Relaxed point defects in Cu3In2GaSe6 (C2)

Each is one defect in a periodic cell, named by the atoms that it adds and removes. Nearby atoms may have rearranged, and its site needn't be the most stable one. Unless it was free, the lattice is the bulk crystal's, which may come from another functional.

One Se vacancy (Cu18Ga6In12Se35, charge +2), loosely relaxed in r2SCAN:
71
Lattice="0 11.4922 0 4.0352 0 -12.1763 -12.1607 5.7461 0.0171" pbc="T T T"
Se 2.128 1.513 -12.162
Se -1.952 7.358 -12.162
Cu 3.491 11.128 -12.12
Se -5.973 12.99 -12.129
In -3.233 5.157 -12.042
Cu -2.106 2.947 -10.298
Se -0.033 4.231 -10.283
Cu 1.972 8.603 -10.264
Se -4.069 9.993 -10.302
Se -8.146 15.671 -10.183
Ga 1.989 2.846 -10.119
Ga -2.044 8.629 -10.067
Se -8.162 9.996 -10.058
Ga -6.123 14.317 -10.104
Se -0.005 9.982 -10.032
Se -4.122 4.231 -9.868
Cu -6.095 8.98 -9.688
Se 2.146 7.207 -8.292
Se -1.901 12.969 -8.328
Se -5.96 7.172 -8.227
Cu -8.11 11.484 -8.165
In -4.047 11.519 -8.159
Cu 0 11.509 -8.173
Se 1.885 1.513 -8.09
In 0.017 5.745 -8.148
In -8.137 5.76 -8.102
Se -2.124 7.257 -8.074
Se -6.222 12.976 -8.08
Cu -4 5.805 -8.048
Se -4.183 4.331 -6.18
Se -8.24 10.084 -6.206
Se -0.13 10.107 -6.219
In -2.026 2.879 -6.134
Cu -10.143 8.607 -6.051
In -6.072 8.648 -6.075
Cu -2.012 8.612 -6.071
In 1.999 8.624 -6.11
Cu -6.102 14.37 -6.11
Se 0.112 4.35 -5.953
Se -3.918 10.086 -5.988
Se -8.009 15.83 -5.922
Se -10 7.178 -4.082
Se -1.898 7.24 -4.085
In -8.079 11.564 -4.071
Se -5.899 12.966 -4.147
Cu -8.044 5.729 -3.975
In -4.037 5.747 -4.01
Cu 0.013 5.755 -3.992
Cu -4.023 11.456 -4.031
In -0.065 11.477 -4.011
Se -6.185 7.213 -3.899
Se -10.252 12.975 -3.881
Se -2.165 12.964 -3.936
Ga -10.168 8.987 -2.563
Se -8.078 4.186 -2.121
Se -0.102 4.229 -2.127
Ga -2.05 8.584 -2.062
Se -4.067 9.976 -2.144
Ga -6.046 14.281 -2.135
Cu -2.102 2.853 -1.989
Cu -6.092 8.68 -2.024
Se -4.074 4.225 -1.877
Se 0.003 9.939 -1.889
Se -8.118 10.016 -1.907
Cu -10.108 14.373 -1.92
Se -2.193 7.207 -0.055
Se -6.199 12.972 -0.072
Cu -4.177 5.758 0.002
In -0.005 5.791 0.001
Cu -8.116 11.514 -0.008
In -4.046 11.47 0.001

One Se vacancy (Cu18Ga6In12Se35, charge -2), loosely relaxed in r2SCAN:
71
Lattice="0 11.4922 0 4.0352 0 -12.1763 -12.1607 5.7461 0.0171" pbc="T T T"
Se 2.151 1.493 -12.151
Cu 0.006 5.758 -12.138
Se -1.909 7.236 -12.12
In -8.091 11.469 -12.148
Se -5.938 12.958 -12.109
Se -0.021 4.225 -10.253
Se -4.052 9.999 -10.263
Se -8.105 15.688 -10.276
Cu -2.051 2.858 -10.2
Cu -6.012 8.55 -10.177
Cu 2.018 8.617 -10.209
Ga 2 2.846 -10.119
Ga -2.052 8.609 -10.112
Ga -6.064 14.343 -10.102
Se -4.043 4.235 -10.022
Se -8.08 9.924 -9.999
Se 0.001 9.959 -10.039
Cu -8.086 11.731 -8.499
Se 1.876 1.383 -8.179
In -8.01 5.751 -8.179
Cu -4.052 5.79 -8.164
Se -5.947 7.248 -8.174
Se 2.117 7.241 -8.205
Se -1.954 12.933 -8.227
In -0.006 5.738 -8.112
Se -2.137 7.272 -8.057
Cu -0.069 11.445 -8.132
In -4.06 11.373 -7.997
Se -6.164 13.02 -8.04
Se -4.095 4.383 -6.201
In -7.355 8.765 -6.172
Se -0.199 10.065 -6.162
Cu -10.021 8.408 -6.129
In -1.963 2.885 -6.039
Cu -2.249 8.695 -6.031
Cu -6.038 14.413 -6.011
Se 0.281 4.285 -5.946
Se -4.325 9.918 -5.945
In -10.156 14.396 -5.948
Se -7.995 15.865 -5.946
In -7.931 11.323 -4.557
Se -1.895 7.24 -4.073
Cu -4.089 11.423 -4.106
Cu 0.059 5.78 -4.013
In -4.145 5.86 -4.035
Se -10.002 7.215 -4.018
Se -6.235 7.32 -3.951
In -0.008 11.501 -3.981
Se -5.875 13.074 -4.01
Cu -8.034 5.764 -3.946
Se -10.147 12.907 -3.865
Se -2.172 12.924 -3.883
Se -8.089 4.214 -2.094
Se 0.021 4.222 -2.127
Se -4.052 9.957 -2.134
Cu -2.012 2.904 -1.963
Ga -2.01 8.607 -2.05
Ga -10.035 8.667 -2.014
Se -8.077 10.05 -1.96
Ga -6.001 14.398 -2.042
Se -3.999 4.317 -1.885
Cu -6.121 8.623 -1.934
Se 0.034 9.949 -1.873
Cu -10.095 14.337 -1.928
In -8.093 5.744 0.01
Se -10.236 7.238 -0.025
Se -2.109 7.232 -0.013
Cu -8.059 11.477 -0.028
In -4.033 11.47 -0.009
Se -6.156 12.994 -0.021
Cu -12.136 17.223 0.017

One Se vacancy (Cu18Ga6In12Se35, charge +1, atomic moments summing to 0.7 μB), relaxed in r2SCAN:
71
Lattice="0 11.4922 0 4.0352 0 -12.1763 -12.1607 5.7461 0.0171" pbc="T T T"
In 4.019 5.804 -12.171
Se 2.116 1.511 -12.141
Cu 3.473 11.122 -12.125
Se -5.988 12.991 -12.118
In -2.899 4.96 -12.04
Cu -2.13 2.921 -10.282
Se -0.02 4.22 -10.276
Cu 1.954 8.6 -10.259
Se -4.07 10.012 -10.295
Se -8.17 15.663 -10.189
Ga 2.001 2.856 -10.097
Ga -2.03 8.648 -10.101
Se -8.147 9.994 -10.059
Ga -6.128 14.324 -10.083
Se 0.005 10.007 -10.011
Se -4.183 4.219 -9.874
Cu -6.08 8.989 -9.673
Se 2.136 7.206 -8.286
Se -1.906 12.962 -8.315
In 0.002 5.749 -8.159
Se -5.963 7.173 -8.226
Cu -8.134 11.466 -8.156
In -4.063 11.523 -8.156
Cu 0.013 11.528 -8.154
Se 1.9 1.527 -8.064
In -8.14 5.753 -8.121
Cu -4.002 5.794 -8.087
Se -2.134 7.267 -8.094
Se -6.246 12.953 -8.069
Se -4.188 4.349 -6.181
Se -8.24 10.083 -6.186
Se -0.126 10.101 -6.216
In -2.044 2.887 -6.136
In -6.073 8.641 -6.071
Cu -2.009 8.607 -6.079
In 2.009 8.623 -6.1
Cu -6.095 14.367 -6.12
Se 0.101 4.348 -5.959
Cu -10.14 8.606 -5.992
Se -3.918 10.083 -5.988
Se -8.002 15.832 -5.94
Se -5.894 12.972 -4.151
Se -9.988 7.143 -4.059
Se -1.889 7.242 -4.085
In -8.07 11.57 -4.053
Cu -8.012 5.715 -3.98
In -4.031 5.746 -3.998
Cu 0.016 5.727 -3.976
Cu -4.014 11.474 -4.046
In -0.057 11.472 -4.006
Se -6.175 7.22 -3.895
Se -10.257 12.961 -3.883
Se -2.153 12.972 -3.935
Ga -10.178 9.086 -2.706
Se -4.043 9.995 -2.164
Ga -6.111 14.302 -2.152
Se -8.119 4.198 -2.137
Se -0.13 4.218 -2.1
Ga -2.045 8.587 -2.059
Cu -2.122 2.843 -1.971
Cu -6.071 8.711 -2.034
Se -4.09 4.219 -1.879
Se 0.004 9.935 -1.887
Se -8.113 10.018 -1.914
Cu -10.11 14.365 -1.917
Se -2.212 7.208 -0.054
Se -6.201 12.957 -0.084
Cu -4.219 5.783 -0.005
Se -6.025 7.44 0.002
Cu -8.129 11.516 -0.017
In -4.057 11.458 0

One Se vacancy (Cu18Ga6In12Se35, charge -1, atomic moments summing to 0.7 μB), loosely relaxed in r2SCAN:
71
Lattice="0 11.4922 0 4.0352 0 -12.1763 -12.1607 5.7461 0.0171" pbc="T T T"
Se 2.155 1.492 -12.143
Se -1.891 7.237 -12.125
Se -5.943 12.967 -12.114
Se -0.02 4.221 -10.27
Se -4.054 9.982 -10.264
Se -8.112 15.699 -10.279
Cu -2.053 2.868 -10.202
Cu -6.025 8.544 -10.162
Cu 2.02 8.615 -10.216
Ga 2.011 2.862 -10.122
Ga -2.03 8.617 -10.114
Ga -6.071 14.359 -10.113
Se -4.05 4.249 -10.012
Se -8.071 9.933 -10.02
Se 0.02 9.981 -10.027
Cu -8.084 11.731 -8.522
In -8.026 5.738 -8.171
Se 2.113 7.224 -8.222
Se -1.939 12.929 -8.241
Se 1.929 1.461 -8.122
In -0.018 5.732 -8.132
Cu -4.079 5.798 -8.147
Se -5.982 7.274 -8.138
Se -2.151 7.268 -8.069
Cu -0.011 11.487 -8.123
Se -6.17 13.02 -8.057
In -4.062 11.397 -8.036
Se -4.121 4.361 -6.202
Se -0.193 10.067 -6.179
In -1.974 2.877 -6.057
Cu -9.965 8.488 -6.077
In -7.081 8.871 -6.094
Se 0.258 4.296 -5.953
Cu -2.231 8.68 -6.05
Se -4.304 9.94 -5.958
In -10.159 14.386 -5.986
Cu -6.062 14.395 -6.022
Se -8.007 15.854 -5.943
In -8.029 11.262 -4.373
Se -1.903 7.243 -4.083
Cu -4.093 11.432 -4.099
Se -5.948 13.002 -4.053
In -4.134 5.837 -4.04
Cu 0.027 5.77 -4.02
Se -9.975 7.235 -4.012
In -0.003 11.513 -4.007
Cu -8.04 5.739 -3.945
Se -6.243 7.299 -3.94
Se -10.17 12.886 -3.887
Se -2.179 12.924 -3.894
Se -8.099 4.206 -2.098
Se 0.006 4.218 -2.132
Ga -2.009 8.612 -2.057
Se -4.051 9.963 -2.139
Ga -6.045 14.351 -2.061
Cu -2.024 2.891 -1.96
Ga -10.068 8.654 -1.992
Se -4.036 4.269 -1.912
Cu -6.1 8.625 -1.939
Se -8.086 10.027 -1.904
Se 0.043 9.955 -1.897
Cu -10.097 14.328 -1.944
In -8.073 5.745 0.009
Cu -4.027 5.732 0.006
Se -10.232 7.226 -0.01
Se -2.12 7.231 -0.027
In -12.132 11.48 0.016
Cu -8.059 11.488 0.006
In -4.027 11.472 -0.009
Se -6.16 12.987 -0.02
Cu -12.133 17.22 0.009

One Ga vacancy (Cu18Ga5In12Se36, charge -3), loosely relaxed in r2SCAN:
71
Lattice="0 11.4922 0 4.0352 0 -12.1763 -12.1607 5.7461 0.0171" pbc="T T T"
Se 2.159 1.477 -12.164
Cu -8.002 5.778 -12.108
In -4.228 5.821 -12.148
Se -1.943 7.2 -12.132
Se -5.976 12.933 -12.132
Se -0.006 4.224 -10.283
Cu -6.12 8.554 -10.3
Se -4.089 9.965 -10.295
Se -8.138 15.695 -10.264
Cu -2.036 2.88 -10.227
Ga 2.047 2.865 -10.161
Ga -2.058 8.604 -10.16
Cu 1.984 8.627 -10.229
Ga -6.095 14.335 -10.157
Se -8.105 9.996 -10.054
Se -4.061 4.212 -10.045
Se -0.025 9.986 -10.046
Se -5.976 7.224 -8.258
Se 2.132 7.205 -8.27
Se -1.914 12.957 -8.255
In -8.111 5.74 -8.155
Cu -4.07 5.746 -8.177
Cu -8.1 11.486 -8.158
In -4.055 11.466 -8.169
Cu 0.015 11.496 -8.15
Se 1.909 1.513 -8.12
In -0.011 5.726 -8.14
Se -2.159 7.248 -8.108
Se -6.195 12.99 -8.1
Se -4.153 4.349 -6.195
Se -8.241 10.122 -6.172
Se -0.124 10.081 -6.195
Cu -2.052 8.62 -6.091
Cu -6.069 14.353 -6.083
In -2.006 2.866 -6.036
Cu -10.112 8.537 -6.022
In -6.136 8.611 -6.044
In -10.139 14.355 -6.039
Se -7.984 15.829 -5.96
Se 0.129 4.351 -5.941
Se -3.975 10.094 -5.948
Se -1.921 7.267 -4.078
Se -5.986 13.009 -4.061
Cu -8.212 5.789 -4.032
In -4.066 5.768 -3.989
Se -10.004 7.327 -3.99
Cu -4.08 11.514 -3.986
In 0.15 11.576 -4.017
Cu -0.055 5.716 -3.912
Se -6.222 7.202 -3.85
Se -10.264 12.927 -3.881
Se -2.133 12.922 -3.882
In -8.1 11.408 -3.844
Se 0.053 4.158 -2.148
Se -8.137 4.25 -2.116
Se -4.066 9.969 -2.122
Cu -1.968 2.946 -1.963
Ga -2.002 8.645 -2.047
Ga -6.116 14.392 -2.045
Se -4.054 4.218 -1.883
Cu -6.13 8.701 -1.899
Se -8.176 9.886 -1.865
Se 0.014 10.001 -1.884
Cu -10.138 14.361 -1.925
In -0.029 5.663 -0.157
Se -10.259 7.313 -0.131
Cu -8.06 11.439 -0.092
Cu -4.048 5.746 -0.005
Se -2.147 7.254 -0.039
In -4.042 11.513 -0.01
Se -6.199 12.994 -0.028

One Ga vacancy (Cu18Ga5In12Se36, charge -2, atomic moments summing to 0.9 μB), loosely relaxed in r2SCAN:
71
Lattice="0 11.4922 0 4.0352 0 -12.1763 -12.1607 5.7461 0.0171" pbc="T T T"
Se 2.14 1.477 -12.158
Cu -8.022 5.779 -12.113
Se -1.947 7.208 -12.136
Se -5.969 12.935 -12.138
Se -0.011 4.227 -10.286
Cu -6.118 8.552 -10.286
Se -4.084 9.965 -10.292
Se -8.136 15.7 -10.274
Cu -2.04 2.884 -10.224
Ga 2.041 2.869 -10.153
Ga -2.054 8.603 -10.15
Cu 1.992 8.628 -10.229
Ga -6.088 14.337 -10.158
Se -4.061 4.223 -10.058
Se -8.104 9.992 -10.049
Se -0.019 9.983 -10.042
Se -5.969 7.217 -8.26
Se 2.14 7.208 -8.27
Se -1.912 12.957 -8.258
In -8.111 5.742 -8.158
Cu -4.065 5.738 -8.178
Cu -8.098 11.487 -8.155
In -4.053 11.468 -8.165
Se 1.907 1.509 -8.118
In -0.003 5.729 -8.145
Se -2.156 7.243 -8.103
Cu 0.012 11.493 -8.147
Se -6.195 12.992 -8.101
Se -4.158 4.347 -6.197
Se -8.238 10.118 -6.173
Se -0.126 10.079 -6.192
In -6.129 8.615 -6.052
Cu -2.051 8.616 -6.084
Cu -6.074 14.35 -6.08
In -2.013 2.864 -6.04
Cu -10.102 8.529 -6.017
In -10.136 14.359 -6.041
Se -7.984 15.833 -5.962
Se 0.136 4.336 -5.947
Se -3.967 10.092 -5.944
Se -1.921 7.256 -4.072
Se -5.983 13.004 -4.062
Cu -8.214 5.797 -4.038
In -4.074 5.762 -3.994
Se -10.008 7.332 -3.974
Cu -4.077 11.514 -3.985
In 0.145 11.574 -4.02
Cu -0.045 5.726 -3.945
Se -6.225 7.209 -3.854
Se -10.252 12.926 -3.88
Se -2.132 12.923 -3.882
In -8.09 11.403 -3.849
Se 0.029 4.181 -2.16
Se -8.135 4.255 -2.127
Se -4.066 9.965 -2.124
Cu -1.969 2.95 -1.955
Ga -1.999 8.642 -2.041
Ga -6.111 14.386 -2.045
Se -4.052 4.22 -1.879
Cu -6.14 8.709 -1.901
Se -8.194 9.88 -1.862
Se 0.017 9.997 -1.885
Cu -10.134 14.365 -1.926
In -0.018 5.668 -0.134
Se -10.278 7.31 -0.114
Cu -8.059 11.432 -0.09
In -8.257 5.824 0.011
Cu -4.054 5.754 -0.006
Se -2.141 7.247 -0.036
In -4.055 11.503 -0.009
Se -6.203 12.997 -0.027

One In vacancy (Cu18Ga6In11Se36, charge -3), relaxed in r2SCAN:
71
Lattice="0 11.4922 0 4.0352 0 -12.1763 -12.1607 5.7461 0.0171" pbc="T T T"
Cu 0.109 5.806 -12.167
Se 2.14 1.496 -12.139
Se -1.894 7.21 -12.123
Se -6.178 12.839 -12.088
Cu 1.977 8.549 -10.372
Cu -2.035 2.888 -10.256
Se 0.005 4.206 -10.296
Se -4.093 9.96 -10.294
Ga -6.075 14.282 -10.252
Se -8.135 15.687 -10.272
Cu -6.22 8.693 -10.219
Se -8.136 10.1 -10.23
Ga 2.157 2.946 -10.12
Ga -2.052 8.621 -10.13
Se 0.003 9.962 -10.05
Se -4.057 4.233 -10.043
Se -5.97 7.22 -8.278
Se 2.152 7.21 -8.308
Cu -8.094 11.431 -8.277
Se -1.92 12.949 -8.281
In -8.114 5.735 -8.187
In 0.021 5.724 -8.187
Cu -4.053 5.753 -8.168
In -4.095 11.493 -8.182
Cu 0.014 11.493 -8.18
Se 1.911 1.504 -8.11
Se -2.137 7.243 -8.095
Se -6.215 13.006 -8.106
Se -4.171 4.348 -6.193
Se -8.233 10.119 -6.219
Se -0.116 10.097 -6.202
In -2.013 2.875 -6.083
Cu -10.14 8.614 -6.069
In -6.11 8.622 -6.085
Cu -2.027 8.602 -6.067
In 2.018 8.583 -6.097
Cu -6.099 14.356 -6.093
Se -3.954 10.096 -5.965
Se -8.013 15.849 -5.956
Se 0.109 4.374 -5.938
Se -1.905 7.256 -4.053
Se -5.989 12.991 -4.068
Cu -8.138 5.746 -3.975
In -4.028 5.751 -3.979
Se -10.034 7.249 -4.045
In -8.146 11.472 -3.969
Cu -4.072 11.506 -3.997
In -0.011 11.479 -3.973
Cu -0.011 5.685 -3.886
Se -6.206 7.201 -3.887
Se -10.276 12.962 -3.865
Se -2.155 12.967 -3.889
Se -8.134 4.209 -2.109
Se -4.07 9.981 -2.121
Cu -1.902 2.94 -1.952
Ga -10.281 8.7 -2.041
Ga -6.072 14.369 -2.033
Se -4.03 4.218 -1.864
Se 0.009 4.353 -1.934
Ga -2.054 8.54 -1.913
Cu -6.085 8.627 -1.913
Se 0.007 9.943 -1.886
Se -8.125 9.953 -1.861
Cu -10.11 14.282 -1.794
Se -1.947 7.106 -0.074
In -8.122 5.765 0.009
Se -10.261 7.243 -0.025
In -4.032 11.511 0.006
Cu -8.223 11.555 -0.004
Se -6.226 12.956 -0.042
Cu -12.158 17.216 0.017

One In vacancy (Cu18Ga6In11Se36, charge -2, atomic moments summing to 0.9 μB), relaxed in r2SCAN:
71
Lattice="0 11.4922 0 4.0352 0 -12.1763 -12.1607 5.7461 0.0171" pbc="T T T"
Se 2.142 1.5 -12.143
Se -1.894 7.213 -12.136
Se -6.198 12.836 -12.089
Cu 1.98 8.554 -10.353
Cu -2.036 2.886 -10.254
Se 0.003 4.21 -10.3
Se -4.091 9.973 -10.308
Se -8.133 15.691 -10.278
Cu -6.193 8.676 -10.221
Se -8.112 10.08 -10.206
Ga -6.075 14.281 -10.248
Ga 2.149 2.947 -10.124
Ga -2.046 8.619 -10.138
Se -4.057 4.23 -10.042
Se 0.009 9.961 -10.046
Se -5.973 7.221 -8.28
Se 2.147 7.214 -8.294
Cu -8.11 11.425 -8.271
Se -1.922 12.946 -8.283
In -8.119 5.731 -8.186
In 0.014 5.723 -8.182
Cu -4.056 5.756 -8.171
In -4.097 11.493 -8.177
Cu 0.014 11.498 -8.18
Se 1.911 1.508 -8.113
Se -2.14 7.249 -8.1
Se -6.222 13.004 -8.108
Se -4.176 4.35 -6.199
Se -8.24 10.117 -6.22
Se -0.115 10.098 -6.204
In -2.019 2.871 -6.083
Cu 2.017 2.863 -6.085
In -6.105 8.628 -6.083
Cu -2.025 8.604 -6.067
In -10.141 14.338 -6.066
Cu -6.101 14.354 -6.091
Se -3.95 10.097 -5.964
Se -8.01 15.85 -5.955
Se 0.106 4.368 -5.938
Se -1.903 7.252 -4.053
Se -5.981 12.988 -4.071
Cu -8.139 5.742 -3.972
In -4.033 5.754 -3.986
Se -10.029 7.25 -4.048
In -8.14 11.479 -3.975
Cu -4.067 11.502 -3.992
In -0.006 11.482 -3.978
Cu -0.016 5.677 -3.885
Se -6.212 7.204 -3.89
Se -10.278 12.955 -3.86
Se -2.153 12.965 -3.884
Se -8.134 4.204 -2.108
Se -4.058 9.973 -2.118
Cu -1.904 2.948 -1.952
Ga -10.277 8.702 -2.049
Ga -6.07 14.364 -2.038
Se -4.032 4.218 -1.869
Se 0.009 4.357 -1.919
Ga -2.038 8.535 -1.922
Cu -6.084 8.637 -1.92
Se 0.013 9.942 -1.882
Se -8.124 9.96 -1.864
Cu -10.11 14.279 -1.795
Se -1.968 7.114 -0.055
In -8.119 5.759 0.008
Cu -3.936 5.807 0.004
Se -10.26 7.242 -0.033
In -4.029 11.507 0.002
Cu 0 11.473 -0.002
Cu -8.231 11.573 -0.014
Se -6.223 12.956 -0.041

One interstitial Se atom (Cu18Ga6In12Se37, charge -2), loosely relaxed in r2SCAN:
73
Lattice="0 11.4922 0 4.0352 0 -12.1763 -12.1607 5.7461 0.0171" pbc="T T T"
Se -2.193 7.108 -12.067
In -8.111 11.533 -12.132
Se -5.86 12.875 -12.121
In -4.403 5.51 -11.891
In 0.225 11.494 -11.903
Se 2.464 10.626 -10.753
Se -6.769 15.998 -10.603
Se 0.062 4.297 -10.276
Se -4.266 9.942 -10.254
Cu -1.623 2.61 -10.244
Ga 2.051 2.933 -10.174
Cu -6.206 8.531 -10.23
Cu 1.582 8.51 -10.22
Ga -2.363 8.451 -10.051
Se -8.091 10.021 -10.008
Ga -5.518 14.164 -10.01
Se -3.48 4.033 -9.871
Se -0.469 9.807 -9.904
In -8.248 5.607 -8.581
Se -6.029 7.116 -8.28
Se 2.114 7.231 -8.287
Cu -4.096 5.641 -8.179
In -0.062 5.786 -8.158
Cu 0.057 11.441 -8.155
Cu -8.116 11.539 -8.161
Se -1.877 12.847 -8.201
Se 1.873 1.576 -8.126
In -4.029 11.381 -8.093
Se -2.271 7.177 -7.966
Se -6.144 12.932 -8.027
Se -4.242 4.318 -6.156
In -6.149 8.588 -6.152
Se -8.267 10.123 -6.211
Se -0.138 10.075 -6.181
In -2.074 2.886 -6.101
Cu 1.977 2.895 -6.135
In -10.118 14.409 -6.085
Se -8.024 15.923 -6.134
Se 0.062 4.374 -5.965
Cu -2.077 8.636 -6.045
Cu -6.171 14.365 -6.049
Se -4.006 10.074 -5.852
Cu -0.016 5.882 -4.108
Se -10.055 7.266 -4.109
Cu -8.143 5.735 -4.045
In -4.14 5.821 -4.037
Se -1.965 7.284 -4.039
In -8.128 11.508 -4.003
In -0.025 11.491 -3.993
Se -5.993 13.013 -4.039
Se -6.275 7.269 -3.892
Cu -4.108 11.484 -3.867
Se -10.245 13.021 -3.886
Se -2.186 12.968 -3.906
Cu -2.051 3.231 -2.258
Se 0.035 4.399 -2.213
Se -8.154 4.26 -2.085
Ga -10.158 8.691 -2.106
Ga -2.072 8.64 -1.992
Se -4.086 9.994 -1.968
Ga -6.138 14.359 -1.986
Se -4.17 4.335 -1.924
Se -8.072 9.944 -1.927
Se -0.014 9.985 -1.873
Cu -6.054 8.564 -1.824
Cu -10.126 14.376 -1.846
Cu -0.294 0.337 -0.257
Se -2.039 1.999 -0.223
Se -10.373 7.332 -0.147
Se -6.109 12.854 -0.057
Cu -4.216 5.792 0.006
Se -2.22 7.167 -0.047
Cu -8.031 11.381 -0.006

One interstitial Se atom (Cu18Ga6In12Se37, charge -1, atomic moments summing to 0.8 μB), loosely relaxed in r2SCAN:
73
Lattice="0 11.4922 0 4.0352 0 -12.1763 -12.1607 5.7461 0.0171" pbc="T T T"
In 4.028 5.759 -12.166
Se -2.136 7.166 -12.1
In -4.305 5.589 -11.983
In 0.208 11.424 -11.979
Se -6.62 4.815 -10.64
Se 2.643 10.373 -10.46
Cu -1.693 2.622 -10.255
Se 0.028 4.27 -10.293
Se -4.25 9.98 -10.272
Cu 1.534 8.335 -10.198
Cu -6.186 8.554 -10.25
Ga 2.026 2.921 -10.133
Ga -2.327 8.524 -10.101
Ga -5.642 14.227 -10.132
Se -8.107 10.004 -10.019
Se -3.557 4.029 -9.912
Se -0.363 9.855 -9.933
In -8.263 5.702 -8.398
Se -6.029 7.164 -8.261
Cu -4.094 5.667 -8.204
In -0.112 5.742 -8.151
Se 2.079 7.143 -8.238
Cu -8.1 11.511 -8.165
Se -1.917 12.863 -8.204
Se 1.82 1.604 -8.09
In -4.1 11.453 -8.12
Cu 0.013 11.473 -8.135
Se -6.219 13.018 -8.104
Se -2.269 7.224 -8.033
Se -4.227 4.341 -6.18
Se -8.263 10.116 -6.209
Se -0.153 10.092 -6.174
In -2.089 2.863 -6.074
Cu 1.961 2.925 -6.095
In -6.133 8.609 -6.113
Cu -2.094 8.655 -6.085
In 2.004 8.655 -6.113
Cu -6.15 14.387 -6.081
Se -8.041 15.902 -6.074
Se 0.028 4.37 -5.948
Se -4.01 10.115 -5.895
Cu -0.059 5.876 -4.088
Se -10.046 7.273 -4.107
Se -1.985 7.298 -4.08
Se -5.979 13.029 -4.072
Cu -8.142 5.738 -4.024
In -4.127 5.782 -4.014
In -8.119 11.541 -4.035
In -0.022 11.506 -3.982
Se -6.259 7.245 -3.885
Cu -4.105 11.493 -3.902
Se -10.27 13 -3.907
Se -2.185 12.96 -3.875
Se -0.029 4.373 -2.217
Ga -10.16 8.755 -2.153
Cu -2.053 3.079 -2.078
Se -8.144 4.238 -2.097
Ga -2.059 8.622 -2.029
Se -4.077 9.977 -2.019
Ga -6.118 14.341 -2.001
Se -4.135 4.281 -1.896
Cu -6.075 8.595 -1.874
Se -8.074 9.998 -1.95
Se -0.018 9.972 -1.869
Cu -10.136 14.378 -1.911
Se -10.313 7.413 -0.206
Se -1.94 1.759 -0.102
Se -2.23 7.145 -0.089
Se -6.097 12.846 -0.064
Cu -0.116 0.112 -0.005
Cu -4.217 5.771 -0.002
Cu -8.052 11.433 -0.017
Se -9.948 12.908 0.011

One interstitial Ga atom (Cu18Ga7In12Se36, charge +3), loosely relaxed in r2SCAN:
73
Lattice="0 11.4922 0 4.0352 0 -12.1763 -12.1607 5.7461 0.0171" pbc="T T T"
In -8.088 11.485 -12.153
Se 2.185 1.467 -12.145
Se -5.965 12.994 -12.119
Se -0.007 4.13 -10.359
Ga -2.04 8.787 -10.383
Cu -2.079 2.871 -10.269
Cu 2.044 8.645 -10.305
Se -4.131 9.963 -10.323
Se -8.103 15.728 -10.279
Cu -6.109 8.561 -10.22
Ga 2.07 2.84 -10.145
Se 0.033 9.997 -10.093
Ga -6.075 14.372 -10.114
Se -4.04 4.248 -10.012
Se -8.076 9.964 -10.02
In 0.235 5.779 -8.437
Se -1.892 12.896 -8.36
Se -5.91 7.171 -8.253
Se -1.999 7.269 -8.301
Se 2.276 7.286 -8.324
In -8.093 5.746 -8.159
In -4.036 11.428 -8.17
Cu 0.017 11.445 -8.168
Cu -8.03 11.509 -8.173
Se 1.889 1.49 -8.109
Cu -3.932 5.762 -8.103
Se -6.134 12.996 -8.089
Ga -2.129 5.877 -6.166
Se -0.172 10.025 -6.217
Se -8.274 10.128 -6.224
In -2.036 2.58 -6.093
Se -4.135 4.315 -6.095
Se -0.054 4.441 -6.079
Cu -2.05 8.403 -6.094
Cu -10.064 8.559 -6.093
In -6.132 8.64 -6.118
Cu -6.24 14.284 -6.074
In -10.138 14.379 -6.072
Se -3.927 10.016 -5.972
Se -8.013 15.876 -5.938
Se -10.104 7.266 -4.084
Se -5.964 12.971 -4.078
Cu -0.03 5.736 -3.982
Cu -8.202 5.774 -3.978
In -0.023 11.424 -4.012
In -8.144 11.498 -4
Cu -4.068 11.453 -4.043
Se -2.024 7.192 -3.947
Se -6.333 7.27 -3.895
Se -10.298 12.95 -3.904
In -4.29 5.754 -3.768
Se -2.165 12.898 -3.829
Se -8.144 4.226 -2.137
Se -0.023 4.225 -2.129
Se -4.097 9.995 -2.119
Ga -10.146 8.625 -2.043
Ga -6.137 14.328 -2.045
Cu -1.996 2.864 -1.916
Cu -6.1 8.646 -1.937
Ga -2.042 8.751 -1.879
Se -8.119 9.983 -1.884
Se 0.046 9.953 -1.865
Cu -10.108 14.33 -1.936
Se -4.064 4.134 -1.822
Cu -12.115 5.727 0.009
In -8.122 5.732 0.003
Cu -4.044 5.713 0.001
Se -10.249 7.234 -0.046
Se -5.941 7.205 -0.015
Se -2.154 7.195 -0.037
Cu -8.137 11.484 -0.005
In -4.043 11.566 -0.016
Se -6.241 12.963 -0.04
